Relaxed surfaces of MnSnSi2O6 (C2/c)

Miller indices refer to the conventional cell with roughly a = 10.0 Å, b = 9.2 Å, c = 5.3 Å, beta = 105.0°. A slab's termination, or an adsorbate's site, needn't be the most stable one. Unless it was free, the lattice is the bulk crystal's, which may come from another functional.

A (100) slab (6 Mn, 36 O, 12 Si and 6 Sn atoms), relaxed in r2SCAN+U with the first 26 atoms held:
60
Lattice="5.4034 0 0 0 9.1333 0 0 0 28.8972" pbc="T T F"
O 2.172 0.93 11.796
O 4.874 8.203 11.796
O 4.816 2.375 12.121
O 2.114 6.758 12.121
O 3.135 4.391 12.555
O 0.433 4.742 12.555
Si 4.588 3.732 12.949
Si 1.887 5.401 12.949
Si 2.182 0.835 13.439
Si 4.883 8.299 13.439
O 3.636 0.176 13.833
O 0.934 8.958 13.833
O 1.954 2.191 14.267
O 4.656 6.942 14.267
O 4.598 3.637 14.592
O 1.897 5.497 14.592
Sn 0.016 1.886 15.684
Mn 2.718 3.608 15.684
Mn 0.016 5.526 15.684
Sn 2.718 7.248 15.684
O 0.837 3.637 16.777
O 3.539 5.497 16.777
O 3.481 2.191 17.101
O 0.779 6.942 17.101
O 1.8 0.176 17.536
O 4.501 8.958 17.536
O 5.192 2.271 7.296
O 3.518 4.423 7.278
O 0.817 4.697 7.278
O 2.491 6.849 7.297
O 1.411 0.121 7.461
O 4.113 8.999 7.461
Si 4.938 3.814 7.81
Si 2.236 5.307 7.811
Si 5.389 0.782 7.915
Si 2.687 8.339 7.914
O 4.864 3.776 9.427
O 2.162 5.344 9.429
O 0.083 0.882 9.556
O 2.783 8.238 9.556
Sn 1.021 2.916 10.478
Sn 3.717 6.223 10.479
Mn 3.963 0.792 10.902
Mn 1.258 8.347 10.898
Si 3.256 0.848 17.928
Si 0.554 8.285 17.928
Si 0.821 3.761 18.423
Si 3.523 5.372 18.423
O 2.283 4.37 18.82
O 4.984 4.763 18.82
O 0.554 2.439 19.311
O 3.255 6.695 19.311
O 3.29 1.043 19.55
O 0.588 8.09 19.55
Mn 1.556 0.658 20.708
Mn 4.258 8.476 20.708
Sn 4.393 2.577 20.783
Sn 1.692 6.557 20.783
O 5.225 0.93 21.573
O 2.523 8.204 21.573

A (110) slab (4 Mn, 24 O, 8 Si and 4 Sn atoms), relaxed in r2SCAN+U:
40
Lattice="5.4034 0 0 1.3668 6.7573 0 0 0 29.0591" pbc="T T F"
O 1.965 6.717 7.558
Sn 1.146 1.652 8.717
O 5.84 4.725 8.658
Si 1.815 5.604 8.701
O 3.123 4.614 8.863
Si 4.557 4.265 9.587
O 4.753 2.642 9.767
O 1.747 6.616 10.023
Mn 4.09 0.822 10.737
O 4.599 5.202 10.95
O 2.217 1.41 11.26
Mn 2.772 6.116 11.845
O 1.948 4.081 11.981
Si 2.195 2.546 12.423
O 4.863 0.166 12.646
Sn 5.447 4.851 13
O 3.681 2.432 13.147
O 0.941 2.181 13.443
Si 4.893 1.434 13.697
O 3.463 6.213 13.819
O 4.669 1.131 15.24
Si 3.239 5.912 15.362
O 1.788 5.164 15.616
O 4.451 4.914 15.913
Sn 2.686 2.495 16.06
O 1.903 0.423 16.413
Si 5.937 4.799 16.636
O 0.781 3.265 17.079
Mn 5.36 1.229 17.215
O 5.916 5.936 17.799
O 3.534 2.142 18.111
Mn 4.043 6.522 18.323
O 0.982 0.729 19.037
O 3.38 4.702 19.293
Si 3.575 3.079 19.474
O 5.01 2.73 20.198
Sn 1.583 5.693 20.341
Si 0.914 1.74 20.359
O 2.293 2.619 20.403
O 0.765 0.626 21.501
